Relaxed structures from a DFT study of randomly placed Ge atoms on Si sites in WSi2 (I4/mmm); 3.2 per 100 lattice sites, or 5% of the Si sites

They can include metastable forms, forms that only their symmetry keeps from distorting, and reference structures, such as a clean host or a free molecule. Many lattices were held, and may come from another functional. Learned potentials proposed many of the starting structures, and made any amorphous part.

A periodic cell (6 Ge, 120 Si and 63 W atoms), relaxed in PBEsol with the lattice free:
189
Lattice="-11.2234 4.8102 3.9143 6.4143 9.6221 7.8289 1.6036 8.0201 -11.7456" pbc="T T T"
W 1.605 8.022 -11.74
Si 1.603 8.017 -9.124
Si -4.809 11.224 -9.128
Si -1.603 11.223 -9.129
Si 1.6 11.223 -9.129
W -3.207 9.621 -7.856
W 0.002 6.415 -7.831
W 0 9.621 -7.829
W 3.201 9.618 -7.827
W -3.207 12.827 -7.828
Si -1.584 8 -6.549
Si 1.603 8.017 -6.534
Si -8.016 11.227 -6.535
Si -4.829 11.245 -6.549
Si -1.584 11.244 -6.549
Si 1.601 11.222 -6.538
Ge 4.812 14.432 -6.515
Si -3.207 6.415 -5.211
Si 0.004 6.414 -5.208
Si -6.414 9.625 -5.208
Ge -3.206 9.625 -5.227
Si 0.002 9.623 -5.209
Si 3.206 9.621 -5.21
Si -6.417 12.831 -5.209
Si -3.206 12.829 -5.209
Si 0.003 12.831 -5.209
Si 3.188 12.811 -5.199
Si -6.433 16.015 -5.198
Si -3.185 16.013 -5.201
Si 0.002 16.034 -5.213
Si 3.188 16.054 -5.197
Si 6.436 16.055 -5.198
W -1.602 4.813 -3.914
W 1.603 4.813 -3.915
W -4.822 8.01 -3.905
W -1.589 8.011 -3.908
W 1.603 8.019 -3.918
W -8.02 11.227 -3.916
W -4.822 11.238 -3.906
W -1.591 11.239 -3.905
W 1.601 11.225 -3.915
W 4.809 11.227 -3.917
W -4.811 14.431 -3.917
W -1.6 14.432 -3.914
W 1.603 14.432 -3.916
W 4.81 14.434 -3.888
W -4.799 17.623 -3.897
W -1.6 17.639 -3.916
W 1.602 17.638 -3.911
W 4.812 17.638 -3.916
Si 0.004 3.212 -2.617
Si -3.186 6.435 -2.633
Si 0.004 6.414 -2.619
Si -9.618 9.625 -2.622
Si -6.413 9.626 -2.622
Si -3.206 9.625 -2.605
Si 0 9.623 -2.621
Si 3.207 9.622 -2.625
Si -6.416 12.83 -2.619
Si -3.206 12.828 -2.622
Si 0.004 12.83 -2.619
Si 3.209 12.832 -2.618
Si -6.414 16.035 -2.62
Si -3.204 16.032 -2.619
Si 0.002 16.034 -2.621
Si 3.211 16.034 -2.617
Si 6.414 16.036 -2.618
Ge -4.808 4.813 -1.312
Si -1.603 4.81 -1.294
Si 1.603 4.811 -1.295
Si -8.018 8.025 -1.294
Si -4.809 8.021 -1.292
Si -1.6 8.021 -1.294
Si 1.603 8.023 -1.303
Si -8.016 11.227 -1.296
Si -4.811 11.228 -1.296
Si -1.603 11.229 -1.297
Si 1.605 11.226 -1.3
Si 4.808 11.228 -1.303
Si -4.81 14.431 -1.297
Si -1.604 14.432 -1.298
Si 1.604 14.434 -1.297
Si 4.812 14.435 -1.293
Si -4.79 17.62 -1.279
Si -1.601 17.638 -1.296
Si 1.606 17.642 -1.299
Si 4.81 17.642 -1.299
Si -1.601 20.849 -1.292
W -3.196 3.195 0.01
W -0.002 3.206 0
W -6.423 6.43 0.013
W -3.195 6.426 0.01
W -0.004 6.413 -0.003
W 3.192 6.427 -0.012
W -6.415 9.625 -0.004
W -3.206 9.625 -0.001
W -0.001 9.625 -0.002
W 3.204 9.627 -0.028
W -6.414 12.831 -0.003
W -3.206 12.833 -0.004
W -0.002 12.833 -0.005
W 3.206 12.832 0
W 6.417 12.837 -0.002
W -3.203 16.034 0.002
W -0.002 16.036 -0.006
W 3.207 16.039 0
W -3.204 19.244 0.001
W 0 19.243 0.002
Si -1.602 1.6 1.297
Si -8.015 4.812 1.3
Si -4.808 4.812 1.311
Si -1.603 4.809 1.292
Si 1.6 4.807 1.291
Si -8.018 8.021 1.296
Si -4.806 8.019 1.294
Si -1.602 8.021 1.295
Si 1.58 8.005 1.276
Si -8.017 11.228 1.292
Si -4.809 11.227 1.29
Si -1.603 11.227 1.291
Si 1.585 11.247 1.28
Si 4.828 11.25 1.277
Si -4.81 14.434 1.291
Si -1.601 14.435 1.292
Si 1.604 14.435 1.29
Si 4.812 14.435 1.295
Si -4.809 17.642 1.297
Si -1.602 17.641 1.294
Si 1.587 17.623 1.28
Si -9.622 6.414 2.617
Si -6.414 6.416 2.62
Si -3.203 6.413 2.617
Si -0.003 6.412 2.618
Si 3.185 6.433 2.617
Si -6.414 9.619 2.6
Si -3.206 9.618 2.615
Si -0.002 9.623 2.616
Ge 3.208 9.625 2.6
Si -6.414 12.832 2.613
Si -3.205 12.832 2.599
Si 0 12.835 2.616
Si 3.206 12.834 2.618
Si 6.419 12.836 2.62
Si -3.206 16.04 2.617
Si 0.002 16.037 2.615
Si -3.204 19.247 2.616
W -8.02 4.812 3.915
W -1.602 4.81 3.913
W 1.59 4.796 3.903
W -8.031 8.006 3.904
W -4.798 8.003 3.904
W -1.605 8.016 3.915
W 1.577 8.021 3.916
W -4.807 11.223 3.888
W -1.595 11.213 3.901
W 1.593 11.24 3.925
W 4.824 11.24 3.925
W -4.819 14.449 3.902
W -1.592 14.448 3.904
W 1.605 14.436 3.888
W -1.606 17.647 3.91
Si -9.623 6.412 5.208
Si -6.414 6.413 5.207
Si -3.202 6.409 5.206
Si -0.002 6.411 5.208
Ge -6.415 9.616 5.223
Si -3.205 9.618 5.202
Si -0.002 9.622 5.206
Si 3.207 9.623 5.223
Si -6.392 12.812 5.188
Ge -3.203 12.833 5.225
Si -0.019 12.814 5.196
Si 3.226 12.813 5.197
Si -3.204 16.042 5.205
Si -0.016 16.06 5.196
Si -1.585 11.204 6.549
Si 1.604 11.226 6.537
Si 4.816 11.225 6.537
Si -4.822 14.455 6.544
Si -4.805 11.22 6.563
Si -1.583 14.455 6.55
W -6.389 12.829 7.826
W -0.012 12.819 7.839
W -3.205 16.039 7.826
W -3.202 12.831 7.858
Si -4.805 11.221 9.132
Si -1.605 11.225 9.132
Si 1.605 11.224 9.121
Si -4.802 14.435 9.125

A periodic cell (6 Ge, 120 Si and 63 W atoms), relaxed in PBEsol with the lattice free:
189
Lattice="-11.2247 4.8111 3.913 6.4146 9.6199 7.83 -1.6059 8.019 -11.746" pbc="T T T"
Si -1.608 8.017 -9.124
Si -8.002 11.205 -9.112
Si -4.808 11.227 -9.124
Si -1.606 11.223 -9.126
W -6.401 9.631 -7.818
W -3.208 9.623 -7.832
W -0.007 9.619 -7.827
W -9.625 12.829 -7.805
W -3.209 12.827 -7.829
Si -4.808 8.017 -6.536
Si -1.607 8.017 -6.535
Si -11.229 11.228 -6.531
Si -8.022 11.225 -6.534
Si -4.808 11.224 -6.534
Si -1.604 11.222 -6.535
Si -3.208 6.415 -5.212
Si -0.001 6.414 -5.227
Si -9.625 9.623 -5.211
Si -6.414 9.622 -5.211
Si -3.209 9.623 -5.214
Si -0.002 9.619 -5.211
Si -9.624 12.826 -5.208
Si -6.42 12.821 -5.211
Si -3.207 12.825 -5.209
Si 0.003 12.823 -5.209
Si -9.642 16.012 -5.2
Si -6.399 16.013 -5.198
Si 0 16.035 -5.211
Si 3.203 16.035 -5.211
W -1.617 4.801 -3.927
W -8.019 8.021 -3.917
W -4.812 8.02 -3.918
W -1.618 8.03 -3.927
W -11.229 11.226 -3.916
W -8.019 11.225 -3.916
W -4.812 11.223 -3.917
W -1.605 11.225 -3.917
W 1.601 11.224 -3.914
W -8.021 14.431 -3.918
W -4.825 14.413 -3.906
W -1.593 14.418 -3.905
W 1.605 14.429 -3.917
W -8.026 17.635 -3.89
W -4.826 17.648 -3.906
Si -0.004 3.212 -2.626
Si -6.408 6.422 -2.627
Si -3.208 6.417 -2.626
Ge 0 6.417 -2.605
Si -9.621 9.621 -2.624
Si -6.415 9.622 -2.624
Si -3.209 9.626 -2.626
Si -0.001 9.622 -2.625
Si -9.622 12.827 -2.622
Si -6.418 12.823 -2.62
Si -3.206 12.824 -2.621
Si 0.002 12.824 -2.619
Si 3.205 12.826 -2.619
Si -9.623 16.032 -2.618
Si -6.419 16.033 -2.618
Si -3.227 16.011 -2.617
Si 0.021 16.014 -2.632
Si 3.205 16.034 -2.619
Si -4.809 4.814 -1.299
Si -1.622 4.796 -1.285
Si -11.228 8.023 -1.301
Si -8.016 8.019 -1.301
Si -4.808 8.023 -1.301
Si -1.623 8.039 -1.286
Si 1.62 8.04 -1.287
Si -8.019 11.224 -1.298
Si -4.812 11.226 -1.298
Si -1.603 11.226 -1.298
Si 1.603 11.226 -1.297
Si -8.017 14.432 -1.299
Si -4.816 14.425 -1.293
Si -1.602 14.428 -1.293
Si 1.606 14.428 -1.293
Si -8.019 17.635 -1.293
Si -4.816 17.638 -1.293
Ge -1.603 17.637 -1.31
Si 1.605 17.637 -1.293
Si -4.836 20.83 -1.278
W -0.005 0.002 0.001
W -3.206 3.209 0
W -0.006 3.21 0.001
W -9.636 6.426 -0.015
W -6.399 6.43 -0.01
W -3.206 6.415 -0.005
W -0.002 6.414 0.024
W -9.612 9.612 -0.013
W -6.414 9.624 -0.005
W -3.21 9.626 -0.003
W 0 9.623 -0.006
W 3.205 9.627 0.002
W -9.612 12.842 -0.014
W -6.417 12.829 -0.003
W -3.207 12.827 -0.004
W 0.001 12.825 -0.001
W 3.205 12.828 -0.001
W -6.419 16.035 -0.002
W -3.221 16.024 0.009
W 0.013 16.023 0.008
W 3.207 16.035 -0.001
W -6.423 19.241 0.004
W -3.222 19.253 0.009
Si -1.603 1.603 1.296
Ge -8.017 4.814 1.315
Si -4.808 4.813 1.291
Si -1.602 4.814 1.297
Si 1.601 4.811 1.294
Si -8.016 8.016 1.286
Si -4.804 8.023 1.291
Si -1.602 8.018 1.292
Si 1.599 8.02 1.293
Si -8.019 11.227 1.288
Si -4.812 11.228 1.29
Si -1.602 11.226 1.291
Si 1.603 11.227 1.292
Si -8.016 14.435 1.29
Si -4.815 14.431 1.294
Si -1.601 14.433 1.291
Si 1.606 14.43 1.295
Si 4.809 14.431 1.293
Si -4.813 17.638 1.294
Si -1.604 17.637 1.31
Si -9.645 6.431 2.628
Si -6.394 6.432 2.63
Si -3.202 6.414 2.613
Si -0.001 6.415 2.619
Si 3.186 6.432 2.631
Si -9.604 9.604 2.628
Si -6.416 9.621 2.598
Si -3.204 9.622 2.614
Si 0.001 9.62 2.612
Si 3.206 9.624 2.617
Si -6.417 12.832 2.615
Si -3.206 12.833 2.599
Si 0.001 12.831 2.616
Si 3.206 12.83 2.615
Si -6.416 16.039 2.615
Si -3.209 16.035 2.618
Si 0.003 16.037 2.615
Si -6.416 19.242 2.618
W -4.812 4.806 3.91
W 1.606 4.805 3.913
W -8.029 8.002 3.903
W -4.796 8.006 3.907
W -1.603 8.016 3.888
W 1.603 8.02 3.917
W -8.033 11.238 3.901
W -4.816 11.228 3.888
W -1.591 11.215 3.902
W 1.608 11.228 3.909
W 4.804 11.227 3.918
W -4.826 14.447 3.903
W -1.592 14.445 3.901
W 1.604 14.432 3.914
W -4.814 17.642 3.912
Si -9.624 6.408 5.21
Si -6.415 6.408 5.21
Si -3.22 6.39 5.194
Si 0.021 6.393 5.198
Si 3.208 6.41 5.214
Ge -6.419 9.618 5.223
Si -3.224 9.642 5.191
Si 0.022 9.639 5.191
Si 3.208 9.623 5.21
Si -6.416 12.832 5.201
Ge -3.206 12.834 5.221
Si 0.004 12.83 5.204
Si 3.203 12.829 5.206
Si -6.416 16.042 5.205
Si -3.209 16.04 5.203
Ge -1.6 8.016 6.515
Si -1.582 11.206 6.545
Si 1.609 11.224 6.53
Si 4.809 11.225 6.534
Si -4.833 14.455 6.543
Si -1.582 14.455 6.529
Si -4.818 11.226 6.56
W 0.016 9.628 7.816
W 3.21 9.62 7.831
W -6.42 12.829 7.826
W -3.223 12.822 7.845
W 0.012 12.819 7.819
Si -4.818 11.222 9.132
Si -1.623 11.243 9.114
Si 1.628 11.239 9.114
Si -4.813 14.433 9.123

A periodic cell (6 Ge, 120 Si and 63 W atoms), relaxed in PBEsol with the lattice free:
189
Lattice="-4.8107 -4.8129 11.7511 -9.615 9.6194 0.0001 -6.4141 -9.6236 -7.8331" pbc="T T T"
W -9.613 -6.418 -7.83
Si -8.017 -8.021 -6.536
Si -11.201 -4.832 -6.549
Si -14.45 -1.59 -6.547
Si -9.616 -6.419 -5.21
Si -6.413 -6.417 -5.228
Ge -12.823 -3.208 -5.23
Si -9.62 -3.209 -5.214
Si -16.033 -0.002 -5.21
Si -12.825 -0.006 -5.212
W -8.03 -8.033 -3.925
W -11.212 -4.824 -3.906
W -8.027 -4.803 -3.926
W -4.799 -4.801 -3.925
W -14.441 -1.596 -3.906
W -11.212 -1.595 -3.905
W -8.025 -1.617 -3.925
W -14.417 1.59 -3.926
W -11.222 1.602 -3.915
Si -9.624 -9.629 -2.623
Si -12.82 -6.414 -2.623
Si -9.618 -6.419 -2.621
Ge -6.414 -6.416 -2.603
Si -16.031 -3.21 -2.624
Si -12.824 -3.209 -2.605
Si -9.623 -3.209 -2.624
Si -6.411 -3.209 -2.626
Si -3.2 -3.208 -2.625
Si -16.033 -0.003 -2.62
Si -12.822 -0.006 -2.623
Si -9.618 -0.002 -2.621
Ge -6.41 -0.002 -2.603
Si -12.823 3.203 -2.624
Si -9.623 3.205 -2.621
Si -11.222 -8.021 -1.298
Si -8.038 -8.039 -1.283
Si -14.426 -4.81 -1.297
Si -11.22 -4.814 -1.295
Si -8.036 -4.795 -1.284
Si -4.791 -4.795 -1.285
Si -17.633 -1.611 -1.299
Si -14.43 -1.608 -1.298
Si -11.22 -1.605 -1.295
Si -8.034 -1.624 -1.284
Si -4.789 -1.624 -1.284
Si -1.603 -1.604 -1.296
Si -14.408 1.581 -1.284
Si -11.222 1.599 -1.299
Si -8.033 1.62 -1.283
Si -4.787 1.62 -1.283
Si -11.22 4.807 -1.297
Si -8.015 4.809 -1.299
W -12.823 -9.625 0
W -9.627 -9.625 0.001
W -16.018 -6.406 0.011
W -12.817 -6.418 0.002
W -9.62 -6.418 0.001
W -6.415 -6.416 0.027
W -16.033 -3.209 -0.024
W -12.824 -3.21 0.004
W -9.624 -3.21 0.006
W -6.412 -3.21 -0.003
W -3.202 -3.209 0.005
W -16.032 -0.003 0.002
W -12.821 -0.004 0
W -9.618 -0.003 -0.002
W -6.411 -0.002 0.026
W -3.207 -0.002 -0.001
W -0.007 0.003 -0.001
W -12.825 3.205 -0.003
W -9.624 3.205 0
W -6.411 3.204 0.001
W -9.62 6.411 0.003
Si -11.224 -11.23 1.299
Si -14.426 -8.024 1.301
Si -11.221 -8.021 1.298
Si -8.017 -8.018 1.3
Si -17.654 -4.834 1.285
Si -14.405 -4.831 1.286
Si -11.22 -4.814 1.3
Si -8.015 -4.816 1.3
Si -4.811 -4.815 1.298
Si -17.653 -1.59 1.285
Si -14.408 -1.589 1.284
Si -11.221 -1.608 1.299
Si -8.011 -1.605 1.298
Si -4.809 -1.604 1.299
Si -1.603 -1.603 1.299
Si -14.428 1.602 1.3
Si -11.222 1.602 1.292
Si -8.01 1.6 1.299
Si -4.808 1.6 1.3
Si -11.22 4.808 1.299
Si -8.033 4.79 1.284
Si -12.823 -9.625 2.622
Si -9.623 -9.622 2.624
Si -16.031 -6.42 2.621
Si -12.821 -6.422 2.624
Si -9.618 -6.418 2.622
Si -6.415 -6.417 2.624
Si -19.238 -3.213 2.625
Ge -16.033 -3.213 2.604
Si -12.823 -3.212 2.622
Si -9.616 -3.212 2.622
Si -6.41 -3.212 2.615
Si -3.208 -3.208 2.621
Si -16.032 -0.005 2.623
Si -12.821 0 2.62
Si -9.618 -0.002 2.602
Si -6.409 -0.003 2.623
Si -3.208 -0.004 2.618
Si -12.824 3.204 2.615
Si -9.621 3.201 2.619
Si -6.407 3.207 2.62
Si -9.618 6.412 2.623
W -11.227 -11.229 3.917
W -14.427 -8.023 3.919
W -11.223 -8.022 3.917
W -8.018 -8.02 3.917
W -17.648 -4.828 3.929
W -14.414 -4.824 3.926
W -11.22 -4.816 3.917
W -8.015 -4.815 3.918
W -4.813 -4.809 3.915
W -17.647 -1.597 3.927
W -14.422 -1.598 3.925
W -11.231 -1.619 3.908
W -7.999 -1.622 3.904
W -4.808 -1.608 3.918
W -1.608 -1.605 3.916
W -14.429 1.601 3.919
W -11.233 1.612 3.883
W -8.003 1.613 3.909
W -4.808 1.601 3.918
W -11.225 4.808 3.917
W -8.023 4.801 3.924
Si -12.824 -9.623 5.215
Si -9.621 -9.622 5.215
Si -16.012 -6.4 5.201
Si -12.822 -6.421 5.216
Si -9.617 -6.419 5.213
Si -6.415 -6.416 5.213
Si -19.237 -3.213 5.214
Si -16.032 -3.212 5.229
Si -12.827 -3.214 5.212
Si -9.615 -3.212 5.211
Si -6.409 -3.213 5.21
Si -3.208 -3.208 5.213
Si -16.032 -0.005 5.213
Si -12.841 -0.021 5.201
Ge -9.598 -0.02 5.22
Si -6.407 -0.003 5.21
Si -12.846 3.225 5.199
Si -9.599 3.222 5.2
Si -11.221 -8.022 6.539
Si -8.013 -8.021 6.534
Si -14.425 -4.815 6.541
Si -11.22 -4.816 6.523
Si -8.014 -4.815 6.537
Si -4.815 -4.811 6.54
Si -17.635 -1.608 6.538
Si -14.432 -1.609 6.538
Si -4.81 -1.607 6.537
Si -14.431 1.598 6.539
Ge -11.237 1.618 6.532
Si -11.219 4.811 6.536
Si -11.239 -1.627 6.553
Si -7.989 -1.626 6.55
Si -7.991 1.62 6.552
W -9.607 -6.427 7.825
W -6.414 -6.417 7.835
W -12.839 -3.203 7.828
W -9.605 -3.2 7.823
W -6.409 -3.212 7.838
W -3.21 -3.207 7.836
W -16.031 -0.004 7.835
W -12.838 -0.014 7.844
W -12.843 3.217 7.844
W -9.605 -0.012 7.869
Si -8.014 -4.815 9.128
Si -4.814 -4.811 9.135
Si -11.219 -1.605 9.132
Si -8.01 -1.603 9.134
Si -14.429 1.599 9.131
Si -11.219 1.598 9.147
Si -6.413 -3.21 10.455
Si -9.617 -0.002 10.457
Si -12.828 3.2 10.456
W -11.223 1.599 11.728
